Relaxed surfaces of Co6GeSi (P4/mmm)

Miller indices refer to the conventional cell with roughly a = 4.0 Å, c = 5.6 Å. A slab's termination, or an adsorbate's site, needn't be the most stable one. Unless it was free, the lattice is the bulk crystal's, which may come from another functional.

A (112) slab (30 Co, 5 Ge and 5 Si atoms, net moment 47.8 μB), relaxed in r2SCAN:
40
Lattice="5.5871 0 0 0 7.9334 0 0 0 22.0047" pbc="T T F"
Ge 0 2.034 6.836
Co 1.404 0.005 7.044
Co 4.183 0.005 7.044
Si 0 5.967 7.033
Co 2.794 2.007 7.078
Co 1.434 4.02 7.132
Co 4.153 4.02 7.132
Co 2.794 5.988 7.068
Co 0 0.046 8.932
Ge 2.794 0.032 9.024
Co 1.365 2.05 9.047
Co 4.222 2.05 9.047
Co 0 3.991 8.979
Si 2.794 4.019 9.049
Co 1.377 5.955 9.022
Co 4.21 5.955 9.022
Co 1.381 0.084 11.015
Co 4.206 0.084 11.015
Si 0 2.031 11.002
Co 2.794 2.031 11.002
Co 1.381 3.979 10.989
Co 4.206 3.979 10.989
Ge 0 5.998 11.002
Co 2.794 5.998 11.002
Si 2.794 0.044 12.956
Co 0 0.072 13.026
Co 1.365 2.013 12.958
Co 4.222 2.013 12.958
Ge 2.794 4.031 12.981
Co 1.377 6.041 12.982
Co 4.21 6.041 12.982
Co 0 4.017 13.073
Co 1.434 0.043 14.873
Co 4.153 0.043 14.873
Co 2.794 2.056 14.927
Co 2.794 6.008 14.936
Co 1.404 4.057 14.961
Co 4.183 4.057 14.961
Si 0 6.029 14.971
Ge 0 2.029 15.169

A (112) slab with H2O added as an adsorbate (60 Co, 10 Ge, 2 H, 1 O and 10 Si atoms, net moment 96.2 μB), relaxed in r2SCAN with the first 48 atoms held:
83
Lattice="5.5871 7.9334 0 -5.5871 7.9334 0 0 0 22.0047" pbc="T T F"
Ge 0 2.034 5.586
Ge 0 9.967 5.586
Co -2.794 5.988 5.818
Si 0 5.967 5.783
Co 2.794 5.988 5.818
Co -4.183 7.939 5.794
Co -1.404 7.939 5.794
Co 1.404 7.939 5.794
Co 4.183 7.939 5.794
Co -2.794 9.94 5.828
Co 2.794 9.94 5.828
Si 0 13.901 5.783
Co -1.434 4.02 5.882
Co 1.434 4.02 5.882
Co -1.434 11.953 5.882
Co 1.434 11.953 5.882
Co 0 0.046 7.682
Co 0 3.991 7.729
Co 0 7.979 7.682
Co 0 11.925 7.729
Co -1.365 2.05 7.797
Co 1.365 2.05 7.797
Si -2.794 4.019 7.799
Si 2.794 4.019 7.799
Co -1.377 5.955 7.772
Co 1.377 5.955 7.772
Ge -2.794 7.965 7.774
Ge 2.794 7.965 7.774
Co -1.365 9.983 7.797
Co 1.365 9.983 7.797
Co -1.377 13.889 7.772
Co 1.377 13.889 7.772
Co -1.381 3.979 9.739
Co 1.381 3.979 9.739
Co -1.381 11.912 9.739
Co 1.381 11.912 9.739
Si 0 2.031 9.752
Co -2.794 5.998 9.752
Ge 0 5.998 9.752
Co 2.794 5.998 9.752
Co -4.206 8.017 9.765
Co -1.381 8.017 9.765
Co 1.381 8.017 9.765
Co 4.206 8.017 9.765
Co -2.794 9.965 9.752
Si 0 9.965 9.752
Co 2.794 9.965 9.752
Ge 0 13.932 9.752
Co -1.364 2.015 11.707
Co 1.365 2.012 11.709
Ge -2.794 4.03 11.734
Ge 2.794 4.038 11.739
Co -4.208 6.04 11.725
Co -1.379 6.04 11.726
Co 1.394 6.042 11.75
Co 4.193 6.042 11.75
Si -2.793 7.978 11.708
Si 2.793 7.972 11.709
Co -1.364 9.945 11.709
Co 1.364 9.948 11.708
Co 0.002 0.069 11.769
Co 0 4.017 11.819
Co -0.001 8.002 11.771
Co -0.001 11.951 11.821
Co -4.15 7.978 13.623
Co -1.437 7.977 13.624
Co 1.424 7.984 13.612
Co 4.165 7.984 13.61
Co 1.387 4.04 13.701
Co -1.408 4.053 13.715
Co -2.794 6.007 13.682
Si -0.015 6.028 13.701
Co -2.793 9.991 13.673
Co 2.794 9.98 13.672
Co -1.388 11.97 13.707
Co 1.407 11.986 13.715
Si 0.015 13.963 13.701
Co 2.795 6.002 13.805
Ge -0.006 2.024 13.924
Ge 0.007 9.956 13.925
O 2.793 5.996 15.987
H 1.956 6.41 16.237
H 3.479 6.63 16.237

A (112) slab with NH3 added as an adsorbate (60 Co, 10 Ge, 3 H, 1 N and 10 Si atoms, net moment 96 μB), relaxed in r2SCAN with the first 48 atoms held:
84
Lattice="5.5871 7.9334 0 -5.5871 7.9334 0 0 0 22.0047" pbc="T T F"
Ge 0 2.034 5.586
Ge 0 9.967 5.586
Co -2.794 5.988 5.818
Si 0 5.967 5.783
Co 2.794 5.988 5.818
Co -4.183 7.939 5.794
Co -1.404 7.939 5.794
Co 1.404 7.939 5.794
Co 4.183 7.939 5.794
Co -2.794 9.94 5.828
Co 2.794 9.94 5.828
Si 0 13.901 5.783
Co -1.434 4.02 5.882
Co 1.434 4.02 5.882
Co -1.434 11.953 5.882
Co 1.434 11.953 5.882
Co 0 0.046 7.682
Co 0 3.991 7.729
Co 0 7.979 7.682
Co 0 11.925 7.729
Co -1.365 2.05 7.797
Co 1.365 2.05 7.797
Si -2.794 4.019 7.799
Si 2.794 4.019 7.799
Co -1.377 5.955 7.772
Co 1.377 5.955 7.772
Ge -2.794 7.965 7.774
Ge 2.794 7.965 7.774
Co -1.365 9.983 7.797
Co 1.365 9.983 7.797
Co -1.377 13.889 7.772
Co 1.377 13.889 7.772
Co -1.381 3.979 9.739
Co 1.381 3.979 9.739
Co -1.381 11.912 9.739
Co 1.381 11.912 9.739
Si 0 2.031 9.752
Co -2.794 5.998 9.752
Ge 0 5.998 9.752
Co 2.794 5.998 9.752
Co -4.206 8.017 9.765
Co -1.381 8.017 9.765
Co 1.381 8.017 9.765
Co 4.206 8.017 9.765
Co -2.794 9.965 9.752
Si 0 9.965 9.752
Co 2.794 9.965 9.752
Ge 0 13.932 9.752
Co -1.364 2.015 11.707
Co 1.365 2.013 11.708
Ge -2.794 4.029 11.735
Ge 2.794 4.042 11.735
Co -4.205 6.04 11.721
Co -1.382 6.04 11.721
Si -2.794 7.979 11.709
Si 2.794 7.969 11.714
Co -1.365 9.946 11.708
Co 1.364 9.948 11.707
Co 0 0.069 11.771
Co -0.001 4.017 11.817
Co 1.399 6.043 11.753
Co 4.188 6.043 11.753
Co 0 8.002 11.771
Co 0.001 11.95 11.817
Co -4.15 7.977 13.625
Co -1.438 7.977 13.624
Co 1.42 7.984 13.616
Co 4.167 7.984 13.617
Co 1.388 4.04 13.694
Co -1.408 4.05 13.716
Co -2.794 6.005 13.681
Si -0.02 6.024 13.689
Co -2.793 9.993 13.674
Co 2.793 9.977 13.671
Co -1.388 11.973 13.696
Co 1.408 11.983 13.716
Si 0.021 13.958 13.687
Ge -0.001 2.026 13.924
Co 2.794 6.004 13.851
Ge 0.001 9.959 13.924
N 2.793 6.052 15.94
H 2.034 5.497 16.323
H 3.665 5.693 16.314
H 2.68 7.005 16.272

A (112) slab (60 Co, 10 Ge and 10 Si atoms, net moment 96.4 μB), relaxed in r2SCAN with the first 48 atoms held:
80
Lattice="5.5871 7.9334 0 -5.5871 7.9334 0 0 0 22.0047" pbc="T T F"
Ge 0 2.034 5.586
Ge 0 9.967 5.586
Co -2.794 5.988 5.818
Si 0 5.967 5.783
Co 2.794 5.988 5.818
Co -4.183 7.939 5.794
Co -1.404 7.939 5.794
Co 1.404 7.939 5.794
Co 4.183 7.939 5.794
Co -2.794 9.94 5.828
Co 2.794 9.94 5.828
Si 0 13.901 5.783
Co -1.434 4.02 5.882
Co 1.434 4.02 5.882
Co -1.434 11.953 5.882
Co 1.434 11.953 5.882
Co 0 0.046 7.682
Co 0 3.991 7.729
Co 0 7.979 7.682
Co 0 11.925 7.729
Co -1.365 2.05 7.797
Co 1.365 2.05 7.797
Si -2.794 4.019 7.799
Si 2.794 4.019 7.799
Co -1.377 5.955 7.772
Co 1.377 5.955 7.772
Ge -2.794 7.965 7.774
Ge 2.794 7.965 7.774
Co -1.365 9.983 7.797
Co 1.365 9.983 7.797
Co -1.377 13.889 7.772
Co 1.377 13.889 7.772
Co -1.381 3.979 9.739
Co 1.381 3.979 9.739
Co -1.381 11.912 9.739
Co 1.381 11.912 9.739
Si 0 2.031 9.752
Co -2.794 5.998 9.752
Ge 0 5.998 9.752
Co 2.794 5.998 9.752
Co -4.206 8.017 9.765
Co -1.381 8.017 9.765
Co 1.381 8.017 9.765
Co 4.206 8.017 9.765
Co -2.794 9.965 9.752
Si 0 9.965 9.752
Co 2.794 9.965 9.752
Ge 0 13.932 9.752
Co -1.365 2.013 11.71
Co 1.365 2.013 11.71
Ge -2.794 4.029 11.736
Ge 2.794 4.03 11.736
Co -4.209 6.041 11.732
Co -1.377 6.041 11.733
Co 1.378 6.04 11.733
Co 4.209 6.04 11.733
Si -2.794 7.978 11.71
Si 2.794 7.977 11.711
Co -1.365 9.946 11.71
Co 1.365 9.946 11.71
Co 0 0.071 11.778
Co -0.001 4.017 11.826
Co 0 8.005 11.778
Co 0.001 11.95 11.826
Co -4.153 7.975 13.626
Co -1.434 7.975 13.626
Co 1.432 7.976 13.624
Co 4.155 7.975 13.625
Co -1.403 4.057 13.716
Co 1.402 4.055 13.713
Co -2.794 6.007 13.687
Si 0.001 6.028 13.724
Co 2.794 6.007 13.688
Co -2.793 9.988 13.678
Co 2.793 9.989 13.678
Co -1.402 11.989 13.715
Co 1.403 11.99 13.717
Si 0 13.961 13.723
Ge 0 2.028 13.926
Ge 0 9.961 13.926
